Relaxed structures from a DFT study of Al on Zr's site in HfZrO4 (P-1)

They can include metastable forms and reference structures, such as a clean host or a free molecule. Learned potentials proposed many of the starting structures, and made any amorphous part.

A periodic cell (AlHf12O48Zr11, charge -1), relaxed in r2SCAN:
72
Lattice="-6.0065 5.1987 -5.2178 -6.0416 -5.2094 -5.2139 -3.3502 0.0228 10.493" pbc="T T T"
O -8.576 -0.901 -7.029
Al -10.133 0.14 -6.915
Hf -7.386 -2.361 -6.31
Hf -7.45 2.743 -6.297
O -9.178 1.62 -6.018
O -10.904 -1.106 -5.399
O -6.261 1.265 -5.093
O -6.263 -3.932 -5.05
O -11.538 1.441 -4.888
O -8.116 -1.729 -4.417
O -8.127 3.451 -4.432
Hf -9.83 -2.789 -4.118
Hf -9.838 2.337 -4.119
Zr -12.033 -0.171 -3.694
Zr -6.912 -0.241 -3.681
O -8.626 0.879 -3.379
O -10.473 -1.351 -2.716
O -5.336 -1.395 -2.72
O -5.267 3.861 -2.735
O -5.813 1.369 -2.477
O -5.727 -3.952 -2.371
O -10.918 1.337 -2.398
O -12.797 -0.886 -1.767
O -7.627 -0.909 -1.779
O -2.541 -0.91 -1.808
O -7.651 4.3 -1.814
Zr -14.521 0.215 -1.454
Zr -9.316 0.235 -1.46
Zr -4.244 0.237 -1.505
Hf -6.422 -2.446 -1.052
Hf -6.395 2.893 -1.072
O -8.189 -3.478 -0.766
O -8.13 1.75 -0.755
O -3.038 1.732 -0.79
O -10.04 -1.274 -0.093
O -4.91 -1.233 -0.103
O -5.358 1.339 0.141
O -10.465 1.296 0.184
O -12.36 -1.726 0.828
O -7.275 -1.675 0.816
O -7.185 3.512 0.807
Hf -8.942 -2.81 1.122
Hf -8.899 2.411 1.125
Zr -6.033 -0.217 1.536
Zr -0.876 -0.235 1.535
Zr -11.155 -0.216 1.565
O -2.605 0.918 1.815
O -7.8 -4.308 1.859
O -12.866 0.862 1.884
O -7.739 0.919 1.856
O -4.463 -1.358 2.511
O -9.586 -1.348 2.539
O -9.575 3.853 2.53
O -10.103 -3.838 2.802
O -10.062 1.352 2.79
O -4.926 1.365 2.754
O -6.764 -0.89 3.455
Zr -3.352 0.237 3.718
Zr -8.481 0.237 3.763
Hf -5.58 -2.386 4.177
Hf -5.569 2.844 4.152
O -7.287 -3.486 4.494
O -7.275 1.737 4.467
O -4.011 -1.263 5.129
O -9.162 3.917 5.148
O -9.141 -1.267 5.158
O -4.474 1.29 5.375
O -6.33 -1.733 6.072
Hf -8.03 -2.846 6.407
Hf -8.039 2.412 6.354
Zr -5.135 -0.213 6.782
O -6.864 0.897 7.067

A periodic cell (AlHf12O48Zr11, charge +1), relaxed in r2SCAN:
72
Lattice="-6.0065 5.1987 -5.2178 -6.0416 -5.2094 -5.2139 -3.3502 0.0228 10.493" pbc="T T T"
O -8.577 -0.89 -6.987
Al -10.246 -0.162 -6.983
Hf -7.36 -2.369 -6.301
O -10.097 1.338 -5.82
O -10.945 -1.178 -5.415
O -6.252 -3.911 -5.109
O -6.263 1.31 -5.11
O -11.367 1.411 -5.015
O -8.101 3.396 -4.539
O -8.105 -1.737 -4.406
Hf -9.818 -2.805 -4.137
Hf -9.792 2.474 -3.971
Zr -12.03 -0.275 -3.675
Zr -6.919 -0.214 -3.702
O -8.617 0.929 -3.4
O -5.322 -1.366 -2.711
O -10.451 -1.348 -2.726
O -5.267 3.859 -2.735
O -5.941 -3.899 -2.497
O -5.788 1.354 -2.484
O -10.921 1.376 -2.417
O -7.669 4.261 -1.858
O -2.509 -0.981 -1.817
O -12.765 -0.902 -1.794
O -7.641 -0.88 -1.807
Zr -9.354 0.228 -1.468
Zr -4.217 0.213 -1.491
Zr -14.443 0.295 -1.478
Hf -6.452 -2.368 -1.128
Hf -6.438 2.835 -1.083
O -8.157 -3.477 -0.77
O -8.157 1.728 -0.755
O -3.015 1.717 -0.801
O -10.027 -1.27 -0.086
O -4.874 -1.255 -0.076
O -5.356 1.316 0.13
O -10.485 1.29 0.193
O -12.355 -1.7 0.849
O -7.218 -1.693 0.786
O -7.198 3.489 0.804
Hf -8.921 -2.781 1.108
Hf -8.909 2.392 1.114
Zr -6.035 -0.194 1.533
Zr -0.891 -0.168 1.529
Zr -11.18 -0.19 1.595
O -7.672 -4.241 1.849
O -2.648 0.867 1.783
O -7.751 0.904 1.853
O -12.917 0.88 2.043
O -9.599 -1.312 2.537
O -9.49 3.897 2.54
O -4.448 -1.31 2.556
O -10.032 -3.82 2.772
O -10.07 1.409 2.804
O -4.921 1.375 2.761
O -6.77 -0.903 3.445
Zr -3.335 0.253 3.736
Zr -8.467 0.223 3.763
Hf -5.578 -2.366 4.217
Hf -5.546 2.826 4.174
Hf -10.487 2.94 4.161
O -7.266 1.737 4.483
O -7.234 -3.505 4.563
O -4.001 -1.258 5.153
O -9.136 -1.246 5.167
O -9.068 3.987 5.15
O -4.453 1.301 5.378
O -6.327 -1.721 6.093
Hf -8.045 -2.842 6.434
Hf -7.993 2.383 6.368
Zr -5.117 -0.209 6.779
O -6.825 0.899 7.09

A periodic cell (AlHf12O48Zr11, atomic moments summing to 0.9 μB), relaxed in r2SCAN:
72
Lattice="-6.0065 5.1987 -5.2178 -6.0416 -5.2094 -5.2139 -3.3502 0.0228 10.493" pbc="T T T"
O -8.61 -0.897 -7.017
Al -10.191 0.071 -6.943
Hf -7.365 -2.369 -6.3
Hf -7.378 2.768 -6.304
O -9.168 1.542 -6.029
O -10.901 -1.078 -5.423
O -6.262 1.271 -5.095
O -6.257 -3.923 -5.047
O -11.515 1.465 -4.889
O -8.129 3.447 -4.459
O -8.114 -1.715 -4.428
Hf -9.826 -2.778 -4.118
Hf -9.854 2.368 -4.084
Zr -12.026 -0.162 -3.699
Zr -6.901 -0.238 -3.683
O -8.624 0.894 -3.403
O -5.334 -1.39 -2.712
O -10.469 -1.341 -2.728
O -5.254 3.871 -2.732
O -5.81 1.371 -2.48
O -5.726 -3.963 -2.356
O -10.911 1.345 -2.39
O -2.558 -0.951 -1.805
O -12.788 -0.884 -1.769
O -7.634 -0.908 -1.798
O -7.657 4.292 -1.835
Zr -14.5 0.224 -1.452
Zr -9.32 0.228 -1.461
Zr -4.253 0.237 -1.504
Hf -6.398 2.895 -1.073
Hf -6.427 -2.441 -1.049
O -8.18 -3.483 -0.758
O -8.125 1.742 -0.762
O -3.029 1.736 -0.802
O -10.042 -1.267 -0.089
O -4.9 -1.232 -0.101
O -5.348 1.353 0.139
O -10.457 1.303 0.19
O -12.356 -1.712 0.847
O -7.279 -1.652 0.811
O -7.181 3.529 0.797
Hf -8.937 -2.799 1.125
Hf -8.888 2.419 1.121
Zr -6.033 -0.201 1.537
Zr -0.877 -0.225 1.534
Zr -11.146 -0.197 1.566
O -2.599 0.928 1.81
O -7.784 -4.287 1.872
O -12.876 0.857 1.923
O -7.732 0.933 1.865
O -9.601 -1.338 2.549
O -4.461 -1.345 2.513
O -9.566 3.858 2.54
O -10.097 -3.845 2.813
O -10.063 1.354 2.798
O -4.92 1.369 2.759
O -6.759 -0.887 3.457
Zr -3.35 0.244 3.721
Zr -8.468 0.239 3.765
Hf -5.576 -2.381 4.19
Hf -5.564 2.843 4.154
O -7.272 -3.493 4.519
O -7.27 1.742 4.478
O -4.005 -1.255 5.135
O -9.13 -1.265 5.166
O -9.149 3.923 5.156
O -4.47 1.3 5.382
O -6.323 -1.732 6.089
Hf -8.029 -2.838 6.419
Hf -8.028 2.41 6.36
Zr -5.125 -0.207 6.782
O -6.857 0.893 7.077

A periodic cell (AlHf12O48Zr11, charge -1), relaxed in r2SCAN:
72
Lattice="-6.0065 5.1987 -5.2178 -6.0416 -5.2094 -5.2139 -3.3502 0.0228 10.493" pbc="T T T"
O -8.612 -0.886 -7.012
Al -10.147 0.178 -6.974
Hf -7.429 -2.357 -6.287
Hf -7.477 2.741 -6.271
O -9.214 1.619 -6.026
O -10.937 -1.191 -5.299
O -6.292 1.263 -5.07
O -6.294 -3.934 -5.031
O -11.561 1.412 -4.877
O -8.142 -1.736 -4.388
O -8.156 3.438 -4.407
Hf -9.878 -2.774 -4.102
Hf -9.873 2.327 -4.107
Zr -12.057 -0.188 -3.661
Zr -6.942 -0.24 -3.66
O -8.66 0.867 -3.361
O -10.492 -1.354 -2.662
O -5.362 -1.39 -2.699
O -5.263 3.889 -2.683
O -5.841 1.382 -2.454
O -5.727 -3.952 -2.351
O -10.946 1.332 -2.376
O -7.647 -0.907 -1.752
O -2.568 -0.906 -1.781
O -7.669 4.299 -1.79
O -12.821 -0.885 -1.732
Zr -4.276 0.231 -1.481
Zr -14.55 0.215 -1.428
Zr -9.342 0.229 -1.435
Hf -6.448 -2.455 -1.025
Hf -6.421 2.889 -1.03
O -3.077 1.736 -0.775
O -8.215 -3.482 -0.745
O -8.156 1.743 -0.731
O -10.062 -1.274 -0.053
O -4.936 -1.253 -0.082
O -10.494 1.293 0.204
O -5.391 1.309 0.164
O -7.297 -1.686 0.846
O -7.234 3.512 0.841
O -12.378 -1.736 0.865
Hf -8.965 -2.819 1.149
Hf -8.93 2.408 1.146
Zr -11.167 -0.22 1.585
Zr -6.06 -0.221 1.557
Zr -0.906 -0.236 1.56
O -2.631 0.906 1.835
O -7.834 -4.322 1.883
O -12.888 0.863 1.868
O -7.774 0.91 1.882
O -4.491 -1.365 2.528
O -9.61 -1.353 2.569
O -9.61 3.846 2.562
O -10.135 -3.841 2.826
O -10.091 1.347 2.814
O -4.954 1.363 2.776
O -6.781 -0.879 3.484
Zr -3.374 0.234 3.737
Zr -8.504 0.237 3.794
Hf -5.605 -2.386 4.198
Hf -5.591 2.837 4.186
O -7.326 -3.469 4.496
O -7.306 1.743 4.494
O -9.17 -1.271 5.184
O -4.037 -1.264 5.153
O -9.186 3.918 5.186
O -4.5 1.289 5.397
O -6.355 -1.735 6.096
Hf -8.064 -2.833 6.412
Hf -8.063 2.42 6.384
Zr -5.166 -0.212 6.806
O -6.899 0.889 7.089

A periodic cell (AlHf24O96Zr23, charge -1), relaxed in r2SCAN:
144
Lattice="4.2063 -10.4216 -5.2528 -4.2767 -10.3946 5.2606 -6.9153 -0.0147 -10.4522" pbc="T T T"
Zr -3.561 -10.65 -14.14
O -2.385 -9.173 -12.854
O -4.331 -11.311 -12.268
O -4.303 -6.119 -12.271
Al -0.791 -10.287 -12.187
Hf -3.092 -12.743 -11.556
Hf -3.095 -7.671 -11.539
O -4.849 -13.873 -11.266
O -4.866 -8.685 -11.26
O -1.557 -11.531 -10.665
O -6.733 -16.898 -10.558
O -6.72 -11.696 -10.568
O -6.72 -6.495 -10.567
O -6.68 -1.287 -10.564
O -2.202 -8.991 -10.174
O -3.875 -12.146 -9.662
O -3.938 -6.908 -9.666
O -3.919 -17.38 -9.638
Hf -5.6 -13.227 -9.383
Hf -0.515 -8.097 -9.402
Hf -5.612 -8.024 -9.366
Hf -5.585 -2.819 -9.361
Hf -5.617 -18.481 -9.306
Zr -2.695 -10.598 -8.975
Zr -2.7 -5.45 -8.952
Zr -7.855 -15.853 -8.914
Zr -2.727 -15.843 -8.944
Zr -7.847 -10.638 -8.926
Zr -7.827 -5.428 -8.922
O -4.459 -14.749 -8.661
O -4.471 -9.544 -8.652
O 0.703 -9.551 -8.65
O -4.416 -4.322 -8.649
O -6.262 -11.775 -7.957
O -1.13 -11.774 -7.982
O -1.128 -6.588 -7.971
O -6.161 -1.347 -7.953
O -6.286 -17.015 -7.946
O -6.251 -6.562 -7.949
O -6.759 -14.272 -7.717
O -1.646 -14.268 -7.73
O -6.765 -9.055 -7.706
O -1.594 -9.082 -7.678
O -6.728 -3.836 -7.713
O -3.479 -16.524 -7.036
O -8.569 -11.291 -7.011
O -3.435 -11.291 -7.026
O 1.701 -11.313 -7.041
O -8.553 -6.089 -7.001
O -3.424 -6.089 -7.022
Zr -5.192 -15.402 -6.734
Zr -5.16 -10.19 -6.743
Zr -0.021 -10.198 -6.741
Zr -5.148 -4.975 -6.742
Hf -2.396 -18.082 -6.313
Hf -7.394 -12.805 -6.306
Hf -2.275 -12.799 -6.327
Hf -7.383 -7.597 -6.292
Hf -2.248 -7.598 -6.315
O -4.118 -19.215 -6.041
O -9.114 -13.878 -6.015
O -3.986 -13.889 -6.029
O -9.092 -8.685 -5.984
O -3.968 -8.671 -6.022
O 1.18 -8.691 -6.025
O -3.949 -3.468 -6.028
O -0.754 -16.926 -5.358
O -5.848 -16.877 -5.328
O -5.821 -11.695 -5.338
O -0.702 -11.703 -5.35
O -5.818 -6.468 -5.331
O -0.681 -6.492 -5.347
O -1.176 -14.353 -5.114
O -6.312 -14.332 -5.099
O -6.287 -9.127 -5.094
O -1.148 -9.136 -5.093
O -6.264 -3.885 -5.097
O -1.143 -3.933 -5.122
O -3.077 -17.385 -4.447
O -8.141 -12.155 -4.42
O -3.023 -12.156 -4.417
O 2.126 -12.15 -4.429
O -3.008 -6.94 -4.414
O 2.126 -6.937 -4.447
O -2.973 -1.739 -4.426
Hf -4.745 -13.232 -4.13
Hf 0.401 -13.232 -4.148
Hf -4.727 -8.018 -4.122
Hf 0.42 -8.027 -4.138
Hf -4.703 -2.781 -4.145
Zr -1.856 -15.867 -3.724
Zr -6.956 -10.64 -3.686
Zr -1.827 -10.639 -3.706
Zr -1.815 -5.418 -3.707
O -3.578 -14.752 -3.43
O 1.567 -14.739 -3.435
O -8.674 -9.573 -3.372
O -3.553 -9.53 -3.417
O 1.614 -9.514 -3.418
O -3.55 -4.309 -3.422
O -0.262 -16.971 -2.735
O -5.375 -11.764 -2.712
O -0.241 -11.766 -2.737
O -5.375 -6.567 -2.718
O -0.231 -6.564 -2.734
O -0.754 -19.463 -2.472
O -0.744 -14.262 -2.499
O -5.876 -14.248 -2.475
O -5.862 -9.065 -2.471
O -0.721 -9.057 -2.49
O -0.704 -3.854 -2.497
O -2.573 -16.508 -1.801
O -7.725 -11.29 -1.79
O -2.546 -11.287 -1.787
O -2.543 -6.082 -1.792
Zr -4.303 -15.392 -1.505
Zr 0.855 -15.372 -1.509
Zr -4.277 -10.182 -1.496
Zr 0.864 -10.181 -1.52
Zr -4.281 -4.992 -1.501
Zr 0.9 -4.997 -1.526
Hf -1.383 -17.992 -1.065
Hf -6.537 -12.759 -1.077
Hf -1.372 -12.801 -1.083
Hf -1.364 -7.587 -1.082
Hf -1.337 -2.394 -1.073
O -3.094 -13.878 -0.796
O -3.081 -8.67 -0.787
O -3.06 -3.474 -0.787
O -4.937 -11.683 -0.097
O -0.272 -14.321 0.121
O -5.412 -9.133 0.146
O -0.277 -9.122 0.12
O -0.239 -3.922 0.12
O -0.288 -19.524 0.172
O -2.131 -12.141 0.813
O -2.124 -6.928 0.815
Hf -3.852 -13.223 1.106
Hf -3.842 -8.007 1.103
Zr -6.063 -10.627 1.557
O -2.673 -14.729 1.812
O -2.665 -9.518 1.819
O -4.474 -11.759 2.527
Zr -3.376 -10.171 3.745

A periodic cell (AlHf24O96Zr23, charge +1), relaxed in r2SCAN:
144
Lattice="4.2063 -10.4216 -5.2528 -4.2767 -10.3946 5.2606 -6.9153 -0.0147 -10.4522" pbc="T T T"
Zr -3.604 -10.624 -14.163
O -2.606 -9.106 -12.985
O -4.343 -11.336 -12.271
Al -0.907 -10.606 -12.253
O -4.312 -6.112 -12.284
Hf -3.156 -12.81 -11.558
Hf -3.132 -7.612 -11.623
O -4.843 -8.702 -11.263
O -4.869 -13.918 -11.246
O -0.749 -9.114 -11.097
O -1.615 -11.614 -10.672
O -6.742 -16.917 -10.565
O -6.708 -11.713 -10.56
O -6.695 -6.506 -10.566
O -6.679 -1.294 -10.562
O -2.017 -9.038 -10.301
O -3.867 -6.971 -9.674
O -3.925 -17.395 -9.64
O -3.893 -12.199 -9.642
Hf -5.628 -13.264 -9.359
Hf -5.587 -8.037 -9.369
Hf -5.595 -2.838 -9.385
Hf -5.644 -18.498 -9.303
Hf -0.473 -7.966 -9.242
Zr -2.741 -15.863 -8.95
Zr -2.712 -5.436 -8.956
Zr -7.866 -15.853 -8.938
Zr -7.828 -10.652 -8.924
Zr -2.709 -10.718 -8.936
Zr -7.821 -5.445 -8.925
O -4.388 -9.544 -8.665
O 0.707 -9.506 -8.673
O -4.428 -4.343 -8.667
O -4.446 -14.769 -8.639
O -6.247 -11.788 -7.951
O -1.123 -11.787 -7.985
O -6.175 -1.361 -7.952
O -6.276 -16.994 -7.947
O -6.238 -6.575 -7.949
O -1.116 -6.548 -7.934
O -6.751 -14.285 -7.71
O -1.635 -14.279 -7.732
O -6.717 -9.076 -7.709
O -1.612 -9.057 -7.71
O -6.733 -3.849 -7.725
O 1.696 -11.293 -7.051
O -3.475 -16.629 -7.047
O -8.561 -11.313 -7.018
O -3.434 -11.333 -7.038
O -8.556 -6.123 -7.009
O -3.429 -6.099 -7.033
Zr -5.173 -15.419 -6.723
Zr -5.159 -10.21 -6.735
Zr -0.029 -10.197 -6.744
Zr -5.156 -4.993 -6.744
Hf -7.389 -12.811 -6.3
Hf -2.262 -12.833 -6.306
Hf -7.387 -7.621 -6.284
Hf -2.261 -7.598 -6.292
O -9.108 -13.891 -6.005
O -3.966 -13.927 -6.011
O -3.966 -8.693 -6.016
O 1.161 -8.688 -6.045
O -3.954 -3.474 -6.038
O -9.064 -8.745 -5.938
O -0.678 -16.87 -5.357
O -0.703 -11.698 -5.35
O -5.821 -16.9 -5.31
O -5.822 -11.706 -5.332
O -5.82 -6.494 -5.323
O -0.684 -6.483 -5.341
O -6.31 -14.341 -5.097
O -1.162 -14.343 -5.11
O -6.29 -9.148 -5.08
O -1.164 -9.139 -5.103
O -6.271 -3.928 -5.104
O -1.136 -3.921 -5.115
O -3.044 -17.427 -4.537
O 2.121 -6.948 -4.456
O -3.029 -12.159 -4.415
O 2.119 -12.157 -4.438
O -8.156 -12.135 -4.405
O -3.01 -6.941 -4.415
O -2.987 -1.734 -4.422
Hf -4.7 -2.812 -4.159
Hf -4.751 -13.228 -4.127
Hf 0.412 -13.227 -4.136
Hf -4.714 -8.036 -4.14
Hf 0.406 -8.029 -4.147
Zr -1.846 -15.83 -3.696
Zr -6.981 -10.627 -3.666
Zr -1.825 -10.642 -3.705
Zr -1.791 -5.425 -3.71
O -3.576 -14.761 -3.427
O 1.568 -14.75 -3.434
O 1.556 -9.551 -3.448
O -3.569 -9.546 -3.416
O -3.519 -4.299 -3.429
O -8.727 -9.567 -3.225
O -0.269 -16.981 -2.742
O -0.249 -11.782 -2.727
O -5.407 -11.746 -2.707
O -0.218 -6.568 -2.732
O -5.307 -6.54 -2.709
O -0.743 -19.472 -2.495
O -0.752 -14.283 -2.495
O -5.867 -14.242 -2.472
O -0.734 -9.062 -2.486
O -5.88 -9.022 -2.456
O -0.701 -3.848 -2.5
O -2.593 -16.531 -1.83
O -2.55 -11.291 -1.785
O -2.516 -6.069 -1.79
O -7.723 -11.285 -1.744
Zr -4.294 -15.37 -1.485
Zr 0.85 -15.408 -1.513
Zr -4.267 -10.196 -1.499
Zr 0.865 -10.193 -1.519
Zr 0.876 -4.988 -1.529
Zr -4.211 -4.923 -1.518
Hf -1.387 -18.012 -1.078
Hf -6.525 -12.773 -1.059
Hf -1.367 -12.801 -1.078
Hf -1.354 -7.593 -1.082
Hf -6.296 -7.499 -1.102
Hf -1.327 -2.374 -1.079
O -3.087 -13.875 -0.791
O -3.093 -8.661 -0.789
O -3.049 -3.438 -0.791
O -4.94 -11.669 -0.088
O -0.298 -19.538 0.111
O -0.285 -14.335 0.12
O -5.422 -9.097 0.129
O -0.255 -9.13 0.123
O -0.246 -3.93 0.109
O -2.125 -12.135 0.811
O -2.106 -6.942 0.816
Hf -3.842 -13.212 1.114
Hf -3.802 -8.029 1.127
Zr -6.068 -10.618 1.554
O -2.675 -14.727 1.811
O -2.633 -9.515 1.832
O -4.477 -11.753 2.526
Zr -3.371 -10.19 3.741

A periodic cell (AlHf24O96Zr23, atomic moments summing to 0.8 μB), relaxed in r2SCAN:
144
Lattice="4.2063 -10.4216 -5.2528 -4.2767 -10.3946 5.2606 -6.9153 -0.0147 -10.4522" pbc="T T T"
Zr -3.58 -10.646 -14.153
O -2.397 -9.188 -12.846
O -4.337 -11.317 -12.279
O -4.307 -6.124 -12.275
Al -0.883 -10.396 -12.247
Hf -3.115 -12.754 -11.558
Hf -3.104 -7.673 -11.54
O -4.854 -13.883 -11.26
O -4.861 -8.692 -11.254
O -1.584 -11.52 -10.689
O -6.739 -16.9 -10.564
O -6.716 -11.696 -10.569
O -6.721 -6.495 -10.569
O -6.682 -1.285 -10.563
O -2.175 -8.973 -10.169
O -3.878 -12.147 -9.664
O -3.937 -6.902 -9.669
O -3.927 -17.375 -9.648
Hf -5.602 -13.231 -9.38
Hf -5.614 -8.021 -9.367
Hf -5.588 -2.824 -9.369
Hf -5.623 -18.478 -9.313
Hf -0.538 -8.048 -9.34
Zr -2.731 -15.843 -8.951
Zr -2.698 -10.597 -8.986
Zr -2.714 -5.442 -8.952
Zr -7.86 -15.859 -8.918
Zr -7.843 -10.64 -8.926
Zr -7.83 -5.428 -8.926
O -4.453 -14.75 -8.651
O -4.462 -9.538 -8.652
O 0.694 -9.539 -8.7
O -4.42 -4.319 -8.647
O -6.261 -11.777 -7.955
O -1.135 -11.772 -7.999
O -1.139 -6.578 -7.96
O -6.156 -1.342 -7.957
O -6.293 -17.024 -7.944
O -6.249 -6.557 -7.949
O -6.758 -14.275 -7.713
O -1.652 -14.275 -7.73
O -6.759 -9.054 -7.709
O -1.589 -9.071 -7.675
O -6.732 -3.831 -7.72
O -3.508 -16.596 -7.052
O 1.694 -11.31 -7.057
O -8.569 -11.295 -7.009
O -3.435 -11.294 -7.036
O -8.56 -6.097 -7.01
O -3.429 -6.081 -7.02
Zr -5.2 -15.402 -6.737
Zr -5.157 -10.193 -6.746
Zr -0.027 -10.204 -6.746
Zr -5.155 -4.973 -6.744
Hf -2.273 -18.019 -6.33
Hf -7.394 -12.803 -6.304
Hf -2.281 -12.799 -6.334
Hf -7.387 -7.597 -6.296
Hf -2.256 -7.59 -6.302
O -4.113 -19.313 -6.06
O -9.11 -13.879 -6.007
O -3.98 -13.911 -6.025
O -9.091 -8.693 -5.98
O -3.968 -8.672 -6.02
O 1.175 -8.699 -6.039
O -3.957 -3.449 -6.044
O -0.744 -16.915 -5.369
O -0.707 -11.701 -5.361
O -5.832 -16.889 -5.332
O -5.821 -11.696 -5.336
O -5.822 -6.468 -5.327
O -0.685 -6.484 -5.347
O -1.172 -14.352 -5.116
O -6.313 -14.338 -5.099
O -6.287 -9.128 -5.094
O -1.151 -9.136 -5.094
O -6.266 -3.884 -5.102
O -1.146 -3.921 -5.122
O -3.081 -17.386 -4.488
O 2.114 -6.932 -4.462
O -3.03 -12.155 -4.425
O -8.141 -12.146 -4.403
O 2.116 -12.141 -4.439
O -3.012 -6.933 -4.413
O -2.974 -1.733 -4.432
Hf -4.7 -2.781 -4.152
Hf -4.748 -13.231 -4.13
Hf 0.398 -13.232 -4.147
Hf -4.721 -8.022 -4.128
Hf 0.413 -8.027 -4.143
Zr -1.864 -15.862 -3.723
Zr -6.953 -10.626 -3.691
Zr -1.828 -10.642 -3.71
Zr -1.807 -5.415 -3.707
O -3.579 -14.749 -3.427
O 1.568 -14.732 -3.434
O -8.689 -9.574 -3.36
O -3.556 -9.533 -3.418
O 1.613 -9.506 -3.42
O -3.547 -4.297 -3.429
O -0.271 -16.974 -2.745
O -5.396 -11.759 -2.708
O -0.243 -11.768 -2.74
O -5.366 -6.561 -2.708
O -0.232 -6.564 -2.736
O -0.754 -19.469 -2.474
O -0.749 -14.267 -2.498
O -5.873 -14.245 -2.475
O -5.859 -9.053 -2.472
O -0.723 -9.058 -2.491
O -0.705 -3.853 -2.5
O -2.589 -16.521 -1.819
O -7.738 -11.266 -1.766
O -2.549 -11.294 -1.794
O -2.543 -6.077 -1.798
Zr -4.3 -15.38 -1.499
Zr 0.85 -15.377 -1.511
Zr -4.266 -10.186 -1.497
Zr 0.859 -10.18 -1.521
Zr -4.263 -4.964 -1.508
Zr 0.9 -4.996 -1.526
Hf -1.387 -17.993 -1.072
Hf -6.526 -12.766 -1.071
Hf -1.369 -12.802 -1.081
Hf -1.363 -7.586 -1.085
Hf -1.333 -2.388 -1.078
O -3.089 -13.883 -0.79
O -3.084 -8.668 -0.788
O -3.056 -3.461 -0.791
O -4.934 -11.677 -0.093
O -0.272 -14.321 0.123
O -5.417 -9.123 0.139
O -0.275 -9.122 0.119
O -0.242 -3.919 0.117
O -0.292 -19.521 0.173
O -2.131 -12.135 0.81
O -2.128 -6.923 0.809
Hf -3.844 -13.22 1.11
Hf -3.827 -8.014 1.112
Zr -6.054 -10.627 1.552
O -2.67 -14.726 1.816
O -2.659 -9.517 1.823
O -4.474 -11.757 2.527
Zr -3.373 -10.174 3.747
